Relaxed structures: Hf5Al11

One point defect at a time was put into Hf5Al11: Al vacancy (site 4 of 7); H interstitial. The perfect cell has 32 atoms. Its lattice was held, and the atoms relaxed.

Hf5Al11 (P4mm), relaxed in r2SCAN+D3(BJ):
{"group": "P4mm", "cell": {"a": 4.023, "c": 16.853}, "sites": [["Al", "1a", 0, 0, 0.7421], ["Al", "1b", 0.5, 0.5, 0.2405], ["Al", "1b", 0.5, 0.5, 0.9912], ["Al", "2c", 0, 0.5, 0.1173], ["Al", "2c", 0, 0.5, 0.363], ["Al", "2c", 0, 0.5, 0.6166], ["Al", "2c", 0, 0.5, 0.8679], ["Hf", "1a", 0, 0, 0.2383], ["Hf", "1a", 0, 0, 0.4807], ["Hf", "1a", 0, 0, 0.9995], ["Hf", "1b", 0.5, 0.5, 0.4979], ["Hf", "1b", 0.5, 0.5, 0.7385]]}

A neutral Al vacancy (site 4 of 7) in Hf5Al11 (P4mm), 32-atom cell, relaxed in r2SCAN:
31
Lattice="-4.0441 4.0441 0 -4.0441 -4.0441 0 0 4.0441 16.9342" pbc="T T T"
Hf -4.008 0 0.009
Hf -0.036 0 0.009
Al -4.044 -2.022 1.999
Al -2.022 0 2.003
Al -4.044 2.022 1.999
Hf -4.003 0 4.026
Al -6.066 1.978 4.024
Al -2.022 2.066 4.024
Hf -4.085 4.044 4.026
Al -4.044 -2.022 6.122
Al -6.066 0 6.103
Al -2.022 0 6.122
Al -4.044 2.022 6.122
Hf -4.045 0 8.114
Hf -4.044 4.044 8.114
Hf -6.066 2.021 8.433
Hf -2.022 2.024 8.433
Al -4.044 2.022 10.433
Al -6.066 4.044 10.43
Al -2.022 4.044 10.436
Al -4.044 6.066 10.433
Hf -6.066 2.03 12.498
Hf -2.022 2.014 12.498
Al -4.05 0 12.583
Al -4.039 4.044 12.583
Al -4.044 2.022 14.726
Al -6.066 4.044 14.726
Al -2.022 4.044 14.72
Al -4.044 6.066 14.726
Al -6.066 2.054 16.841
Al -6.066 6.034 16.841

A neutral Al vacancy (site 4 of 7) in Hf5Al11 (P4mm), 32-atom cell, relaxed in PBEsol:
31
Lattice="-4.03 4.03 0 -4.03 -4.03 0 0 4.03 16.9012" pbc="T T T"
Hf -3.99 0 0.005
Hf -0.04 0 0.005
Al -4.03 -2.015 1.997
Al -2.015 0 2.001
Al -4.03 2.015 1.997
Hf -3.984 0 4.025
Al -6.045 1.961 4.005
Al -2.015 2.069 4.005
Hf -4.076 4.03 4.025
Al -4.03 -2.015 6.114
Al -6.045 0 6.098
Al -2.015 0 6.113
Al -4.03 2.015 6.114
Hf -4.03 0 8.099
Hf -4.03 4.03 8.099
Hf -6.045 2.013 8.414
Hf -2.015 2.017 8.414
Al -4.03 2.015 10.405
Al -6.045 4.03 10.402
Al -2.015 4.03 10.408
Al -4.03 6.045 10.405
Hf -6.045 2.023 12.469
Hf -2.015 2.007 12.469
Al -4.036 0 12.551
Al -4.024 4.03 12.551
Al -4.03 2.015 14.697
Al -6.045 4.03 14.694
Al -2.015 4.03 14.693
Al -4.03 6.045 14.697
Al -6.045 2.058 16.834
Al -6.045 6.002 16.834

A neutral Al vacancy (site 4 of 7) in Hf5Al11 (P4mm), 32-atom cell, relaxed in r2SCAN+D3(BJ):
31
Lattice="-4.0229 4.0229 0 -4.0229 -4.0229 0 0 4.0229 16.853" pbc="T T T"
Hf -3.991 0 0.009
Hf -0.032 0 0.009
Al -4.023 -2.011 1.988
Al -2.011 0 1.991
Al -4.023 2.011 1.988
Hf -3.985 0 4.004
Al -6.034 1.968 4.002
Al -2.011 2.055 4.002
Hf -4.061 4.023 4.004
Al -4.023 -2.011 6.089
Al -6.034 0 6.07
Al -2.011 0 6.089
Al -4.023 2.011 6.089
Hf -4.024 0 8.075
Hf -4.022 4.023 8.075
Hf -6.034 2.011 8.393
Hf -2.011 2.012 8.393
Al -4.023 2.011 10.387
Al -6.034 4.023 10.384
Al -2.011 4.023 10.39
Al -4.023 6.034 10.387
Hf -6.034 2.019 12.441
Hf -2.011 2.004 12.441
Al -4.028 0 12.527
Al -4.018 4.023 12.527
Al -4.023 2.011 14.656
Al -6.034 4.023 14.656
Al -2.011 4.023 14.65
Al -4.023 6.034 14.656
Al -6.034 2.041 16.759
Al -6.034 6.004 16.759

A neutral H interstitial in Hf5Al11 (P4mm), 32-atom cell, relaxed in r2SCAN:
33
Lattice="-4.0441 4.0441 0 -4.0441 -4.0441 0 0 4.0441 16.9342" pbc="T T T"
Hf -4.064 0.003 0.001
Hf -0.02 0.006 0.001
Al -4.064 -2.018 1.994
Al -6.086 0.004 1.994
Al -2.042 0.004 1.994
Al -4.064 2.026 1.992
Hf -4.064 0.005 4.041
Hf -4.064 4.048 4.041
Al -6.088 2.026 4.07
Al -2.041 2.026 4.07
Al -4.064 2.026 6.109
Al -4.064 -2.018 6.153
Al -6.086 0.004 6.157
Al -2.042 0.004 6.157
Hf -4.064 0.003 8.152
Hf -4.064 4.049 8.152
Hf -6.106 2.026 8.442
Hf -2.022 2.026 8.442
H -4.064 2.026 8.622
Al -4.064 2.026 10.543
Al -6.086 4.048 10.455
Al -2.042 4.048 10.455
Al -4.064 6.07 10.464
Hf -6.091 2.026 12.517
Hf -2.038 2.026 12.517
Al -4.064 -0.001 12.61
Al -4.064 4.053 12.61
Al -4.064 2.026 14.716
Al -6.086 4.048 14.714
Al -2.042 4.048 14.714
Al -4.064 6.07 14.715
Al -6.087 2.026 16.809
Al -2.042 2.026 16.809

A neutral H interstitial in Hf5Al11 (P4mm), 32-atom cell, relaxed in PBEsol:
33
Lattice="-4.03 4.03 0 -4.03 -4.03 0 0 4.03 16.9012" pbc="T T T"
Hf -4.05 0.003 0.002
Hf -0.02 0.006 0.002
Al -4.05 -2.011 1.994
Al -6.065 0.004 1.994
Al -2.035 0.004 1.994
Al -4.05 2.019 1.993
Hf -4.05 0.005 4.04
Hf -4.05 4.034 4.04
Al -6.067 2.019 4.067
Al -2.033 2.019 4.067
Al -4.05 -2.011 6.147
Al -4.05 2.019 6.105
Al -6.065 0.004 6.153
Al -2.035 0.004 6.153
Hf -4.05 0 8.143
Hf -4.05 4.038 8.143
Hf -6.086 2.019 8.424
Hf -2.014 2.019 8.424
H -4.05 2.019 8.553
Al -6.065 4.034 10.43
Al -2.035 4.034 10.43
Al -4.05 6.049 10.44
Al -4.05 2.019 10.515
Hf -6.07 2.019 12.492
Hf -2.031 2.019 12.492
Al -4.05 -0.001 12.576
Al -4.05 4.039 12.576
Al -4.05 2.019 14.686
Al -6.065 4.034 14.684
Al -2.035 4.034 14.684
Al -4.05 6.049 14.685
Al -6.066 2.019 16.783
Al -2.035 2.019 16.783

A neutral H interstitial in Hf5Al11 (P4mm), 32-atom cell, relaxed in r2SCAN+D3(BJ):
33
Lattice="-4.0229 4.0229 0 -4.0229 -4.0229 0 0 4.0229 16.853" pbc="T T T"
Hf -4.043 0.003 0
Hf -0.02 0.005 0
Al -4.043 -2.007 1.984
Al -6.055 0.004 1.984
Al -2.032 0.004 1.984
Al -4.043 2.016 1.982
Hf -4.043 0.005 4.02
Al -6.056 2.016 4.05
Al -2.03 2.016 4.05
Hf -4.043 4.027 4.02
Al -4.043 -2.007 6.12
Al -6.055 0.004 6.124
Al -2.032 0.004 6.124
Al -4.043 2.016 6.078
Hf -4.043 0.003 8.113
Hf -4.043 4.029 8.113
Hf -6.075 2.016 8.401
Hf -2.011 2.016 8.401
H -4.043 2.016 8.584
Al -6.055 4.027 10.408
Al -2.032 4.027 10.408
Al -4.043 6.039 10.417
Al -4.043 2.016 10.494
Hf -6.059 2.016 12.46
Hf -2.028 2.016 12.46
Al -4.043 -0.001 12.552
Al -4.043 4.032 12.552
Al -4.043 2.016 14.646
Al -6.055 4.027 14.644
Al -2.032 4.027 14.644
Al -4.043 6.039 14.645
Al -6.055 2.016 16.726
Al -2.031 2.016 16.726
